Relaxed surfaces of AlTaFeRu (F-43m)

Miller indices refer to the conventional cell with roughly a = 6.0 Å. A slab's termination, or an adsorbate's site, needn't be the most stable one. Unless it was free, the lattice is the bulk crystal's, which may come from another functional.

A (110) slab (7 Al, 7 Fe, 7 Ru and 7 Ta atoms), relaxed in r2SCAN:
28
Lattice="4.259 0 0 0 6.0232 0 0 0 27.677" pbc="T T F"
Al 0 0.034 7.353
Ta 0 2.994 7.485
Ru 2.13 4.56 7.517
Fe 2.13 1.467 7.596
Ru 0 1.517 9.583
Al 2.13 3.019 9.568
Fe 0 4.494 9.557
Ta 2.13 6.023 9.563
Fe 2.13 1.504 11.72
Ta 0 3.008 11.707
Ru 2.13 4.512 11.711
Al 0 6.02 11.713
Ta 2.13 0 13.839
Ru 0 1.505 13.839
Al 2.13 3.01 13.839
Fe 0 4.518 13.839
Fe 2.13 1.504 15.957
Ta 0 3.008 15.97
Ru 2.13 4.512 15.966
Al 0 6.02 15.964
Ru 0 1.517 18.094
Al 2.13 3.019 18.109
Fe 0 4.494 18.12
Ta 2.13 6.023 18.114
Fe 2.13 1.467 20.081
Ta 0 2.994 20.192
Ru 2.13 4.56 20.16
Al 0 0.034 20.324

A (111) slab (10 Al, 10 Fe, 10 Ru and 10 Ta atoms), relaxed in r2SCAN with the first 22 atoms held:
40
Lattice="4.259 0 0 0 7.3768 0 0 0 32.2873" pbc="T T F"
Al 0 2.459 11.797
Al 2.13 6.147 11.797
Ru 2.13 1.229 12.666
Ru 0 4.918 12.666
Ta 0 0 13.536
Ta 2.13 3.688 13.536
Fe 0 2.459 14.405
Fe 2.13 6.147 14.405
Al 2.13 1.229 15.274
Al 0 4.918 15.274
Ru 0 0 16.144
Ru 2.13 3.688 16.144
Ta 0 2.459 17.013
Ta 2.13 6.147 17.013
Fe 2.13 1.229 17.882
Fe 0 4.918 17.882
Al 0 0 18.752
Al 2.13 3.688 18.752
Ru 0 2.459 19.621
Ru 2.13 6.147 19.621
Ta 2.13 1.229 20.491
Ta 0 4.918 20.491
Fe 0 4.852 7.78
Al 2.13 3.628 8.322
Al 0 7.368 8.411
Ru 0 2.488 9.204
Ru 2.13 6.122 9.191
Ta 2.13 1.216 9.992
Ta 0 4.932 10.084
Fe 0 0.008 10.97
Fe 2.13 3.68 10.974
Fe 2.13 3.689 21.383
Fe 0 7.369 21.394
Al 0 2.464 22.178
Al 2.13 6.156 22.287
Ru 2.13 1.241 23.098
Ru 0 4.923 23.067
Ta 2.13 3.706 23.879
Ta 0 7.372 23.886
Fe 0 2.337 24.525

A (331) slab (8 Al, 8 Fe, 8 Ru and 8 Ta atoms), relaxed in r2SCAN with the first 12 atoms held:
32
Lattice="4.259 0 0 2.1295 9.2823 0 0 0 25.609" pbc="T T F"
Ru 2.13 5.374 10.905
Ta 4.259 3.908 11.25
Fe 2.13 2.443 11.595
Al 4.259 0.977 11.941
Ru 4.259 8.794 12.286
Ta 2.13 7.328 12.632
Fe 4.259 5.863 12.977
Al 2.13 4.397 13.323
Ru 4.259 2.931 13.668
Ta 2.13 1.466 14.014
Fe 0 0 14.359
Al 4.259 7.817 14.704
Fe 2.13 1.272 7.678
Al 2.13 9.247 7.838
Ru 4.259 7.832 8.21
Ta 2.13 6.333 8.547
Fe 4.259 4.865 8.963
Al 2.13 3.415 9.123
Ru 4.259 1.993 9.503
Ta 2.13 0.517 9.856
Fe 2.13 8.236 10.218
Al 4.259 6.836 10.553
Ru 2.13 6.375 15.042
Ta 4.259 4.916 15.37
Fe 2.13 3.421 15.77
Al 4.259 1.929 16.132
Ru 2.13 0.519 16.426
Ta 2.13 8.295 16.771
Fe 4.259 6.79 16.997
Al 2.13 5.519 17.581
Ru 4.259 3.997 17.682
Ta 2.13 2.606 17.981

A (210) slab (16 Al, 16 Fe, 16 Ru and 16 Ta atoms), relaxed in r2SCAN:
64
Lattice="6.0232 0 0 0 13.4682 0 0 0 25.6745" pbc="T T F"
Al 0.001 3.915 7.533
Ta 3.011 3.912 7.597
Ru 1.485 2.032 8.214
Fe 4.509 2.107 8.274
Ru 4.476 8.766 8.268
Fe 1.554 8.734 8.362
Al 5.971 13.454 8.686
Al 3.004 6.774 8.753
Ta 0.037 6.866 8.761
Ta 3.013 13.429 8.845
Fe 1.54 4.746 9.423
Ru 4.523 4.768 9.434
Ru 1.432 11.446 9.461
Fe 4.569 11.495 9.539
Ta 3.015 9.478 10.13
Al 3.009 2.701 10.178
Ta 6.022 2.688 10.164
Al 6.011 9.443 10.155
Fe 1.523 0.662 10.795
Ru 4.5 0.669 10.816
Ru 1.499 7.395 10.81
Fe 4.541 7.394 10.792
Al 0.01 5.385 11.487
Ta 3.02 5.403 11.481
Al 2.995 12.097 11.465
Ta 6.022 12.119 11.457
Ru 1.518 3.371 12.176
Fe 4.524 3.376 12.176
Fe 1.498 10.091 12.181
Ru 4.519 10.102 12.188
Al 0.005 1.337 12.846
Ta 3.017 1.334 12.846
Ta 0.005 8.094 12.829
Al 3.017 8.09 12.828
Fe 1.512 6.052 13.498
Ru 4.529 6.056 13.499
Ru 1.507 12.794 13.487
Fe 4.51 12.805 13.493
Ta 0.008 4.025 14.193
Al 3.022 4.043 14.187
Ta 3.011 10.777 14.217
Al 6.007 10.799 14.21
Fe 1.529 2.034 14.882
Ru 4.51 2.033 14.864
Ru 1.488 8.759 14.858
Fe 4.535 8.766 14.88
Ta 3.01 6.74 15.511
Al 6.021 6.727 15.497
Ta 0.003 13.418 15.545
Al 2.999 13.453 15.52
Fe 1.557 11.401 16.135
Ru 1.511 4.66 16.241
Ru 4.444 11.45 16.213
Fe 4.551 4.682 16.251
Ta 0.001 9.467 16.83
Ta 3.048 2.562 16.914
Al 6.015 2.654 16.922
Al 2.959 9.442 16.988
Fe 4.566 0.693 17.313
Ru 1.465 0.661 17.407
Fe 1.497 7.32 17.401
Ru 4.497 7.396 17.461
Al 3.013 5.513 18.142
Ta 6.022 5.516 18.078
